Relaxed crystal structures

(NH3OH)N5·2H2O (P21/c), relaxed in HSE06+D3:
{"group": "P2_1/c", "cell": {"a": 3.731, "b": 14.609, "c": 11.39, "beta": 91.03}, "sites": [["O", "4e", 0.0381, 0.1312, 0.052], ["O", "4e", 0.0333, 0.0877, 0.6135], ["O", "4e", 0.2923, 0.0255, 0.8762], ["N", "4e", 0.1905, 0.5676, 0.7936], ["N", "4e", 0.3099, 0.7397, 0.0945], ["N", "4e", 0.3475, 0.6525, 0.0736], ["N", "4e", 0.4248, 0.1799, 0.2594], ["N", "4e", 0.4507, 0.7432, 0.6979], ["N", "4e", 0.4888, 0.1153, 0.3362], ["H", "4e", 0.0174, 0.5514, 0.7223], ["H", "4e", 0.0837, 0.6808, 0.4899], ["H", "4e", 0.1243, 0.606, 0.9537], ["H", "4e", 0.1746, 0.1569, 0.118], ["H", "4e", 0.2142, 0.5351, 0.4019], ["H", "4e", 0.2419, 0.0654, 0.9429], ["H", "4e", 0.3425, 0.6237, 0.771], ["H", "4e", 0.347, 0.5109, 0.8122]]}

(NO)(BF4) (Pnma), relaxed in HSE06+D3:
{"group": "Pnma", "cell": {"a": 8.129, "b": 6.229, "c": 6.99}, "sites": [["N", "4c", 0.2483, 0.25, 0.2064], ["O", "4c", 0.1329, 0.25, 0.136], ["B", "4c", 0.0678, 0.25, 0.6672], ["F", "4c", 0.1988, 0.25, 0.5373], ["F", "4c", 0.9187, 0.25, 0.569], ["F", "8d", 0.0779, 0.0672, 0.7827]]}

MgAlNOF6 (Imma), relaxed in HSE06+D3:
{"group": "Imma", "cell": {"a": 6.935, "b": 6.988, "c": 10.142}, "sites": [["Mg", "4a", 0, 0, 0], ["Al", "4d", 0.25, 0.25, 0.75], ["F", "4e", 0, 0.25, 0.0739], ["F", "4e", 0, 0.25, 0.707], ["F", "16j", 0.2131, 0.0674, 0.8721], ["N", "4e", 0, 0.25, 0.3406], ["O", "4e", 0, 0.25, 0.4446]]}

(NO)(PF6) (P1), relaxed in HSE06+D3:
{"group": "P1", "cell": {"a": 4.91, "b": 4.902, "c": 4.928, "alpha": 89.56, "beta": 104.41, "gamma": 104.18}, "sites": [["P", "1a", 0, 0, 0], ["F", "1a", 0.2617, 0.9189, 0.2256], ["F", "1a", 0.226, 0.2637, 0.9186], ["F", "1a", 0.9531, 0.1941, 0.2355], ["F", "1a", 0.735, 0.0781, 0.7711], ["F", "1a", 0.7704, 0.733, 0.0772], ["F", "1a", 0.0432, 0.802, 0.7609], ["N", "1a", 0.6295, 0.4679, 0.4761], ["O", "1a", 0.4489, 0.5217, 0.521]]}

NF3 (R3m), relaxed in HSE06+D3:
{"group": "R3m", "cell": {"a": 5.244, "c": 8.899}, "sites": [["N", "3a", 0, 0, 0], ["F", "9b", 0.1344, 0.8656, 0.0674]]}

NOF3 (R3m), relaxed in HSE06+D3:
{"group": "R3m", "cell": {"a": 7.803, "c": 4.802}, "sites": [["N", "3a", 0, 0, 0], ["O", "3a", 0, 0, 0.2394], ["F", "9b", 0.093, 0.907, 0.8652]]}

(NF3)(CF4) (R3m), relaxed in HSE06+D3:
{"group": "R3m", "cell": {"a": 5.292, "c": 19.224}, "sites": [["N", "3a", 0, 0, 0.983], ["F", "9b", 0.8669, 0.1331, 0.0142], ["C", "3a", 0, 0, 0.5084], ["F", "9b", 0.8646, 0.1354, 0.5312], ["F", "3a", 0, 0, 0.44]]}

SiNF7 (R3m), relaxed in HSE06+D3:
{"group": "R3m", "cell": {"a": 8.212, "c": 8.477}, "sites": [["Si", "3a", 0, 0, 0], ["F", "3a", 0, 0, 0.1837], ["F", "9b", 0.8966, 0.1034, 0.9395], ["N", "3a", 0, 0, 0.5824], ["F", "9b", 0.9142, 0.0858, 0.5123]]}

(NF3)(CF4) (R3m), relaxed in HSE06+D3:
{"group": "R3m", "cell": {"a": 7.894, "c": 8.487}, "sites": [["C", "3a", 0, 0, 0], ["F", "3a", 0, 0, 0.155], ["F", "9b", 0.9092, 0.0908, 0.9483], ["N", "3a", 0, 0, 0.5678], ["F", "9b", 0.9107, 0.0893, 0.4973]]}

(NF3)(CF4) (Cm), relaxed in HSE06+D3:
{"group": "Cm", "cell": {"a": 6.248, "b": 6.762, "c": 6.846, "beta": 95.34}, "sites": [["C", "2a", 0, 0, 0], ["N", "2a", 0.4486, 0, 0.4405], ["F", "2a", 0.1625, 0, 0.8908], ["F", "2a", 0.6551, 0, 0.3927], ["F", "2a", 0.8181, 0, 0.8865], ["F", "4b", 0.0097, 0.159, 0.1115], ["F", "4b", 0.4482, 0.1563, 0.5652]]}

(NF3)(CF4) (Pc), relaxed in HSE06+D3:
{"group": "Pc", "cell": {"a": 8.355, "b": 4.472, "c": 8.514, "beta": 116.21}, "sites": [["N", "2a", 0.01, 0.0573, 0.003], ["F", "2a", 0.0437, 0.2258, 0.1474], ["F", "2a", 0.8578, 0.9125, 0.9785], ["F", "2a", 0.9483, 0.2653, 0.8733], ["C", "2a", 0.4763, 0.5886, 0.0251], ["F", "2a", 0.4787, 0.755, 0.1536], ["F", "2a", 0.3343, 0.4154, 0.9655], ["F", "2a", 0.4709, 0.7622, 0.898], ["F", "2a", 0.6209, 0.4221, 0.0829]]}

(NF3)(CF4) (P21/c), relaxed in HSE06+D3:
{"group": "P2_1/c", "cell": {"a": 15.255, "b": 4.461, "c": 8.594, "beta": 107.36}, "sites": [["N", "4e", 0.9023, 0.8077, 0.3417], ["F", "4e", 0.8811, 1.0223, 0.4372], ["F", "4e", 0.8191, 0.6828, 0.2687], ["F", "4e", 0.9166, -0.0259, 0.2187], ["C", "4e", 0.6311, 0.1679, 0.4435], ["F", "4e", 0.7049, 0.3343, 0.5014], ["F", "4e", 0.5589, 0.3416, 0.3866], ["F", "4e", 0.6192, 0.5022, 0.0608], ["F", "4e", 0.6414, -0.0031, 0.3253]]}
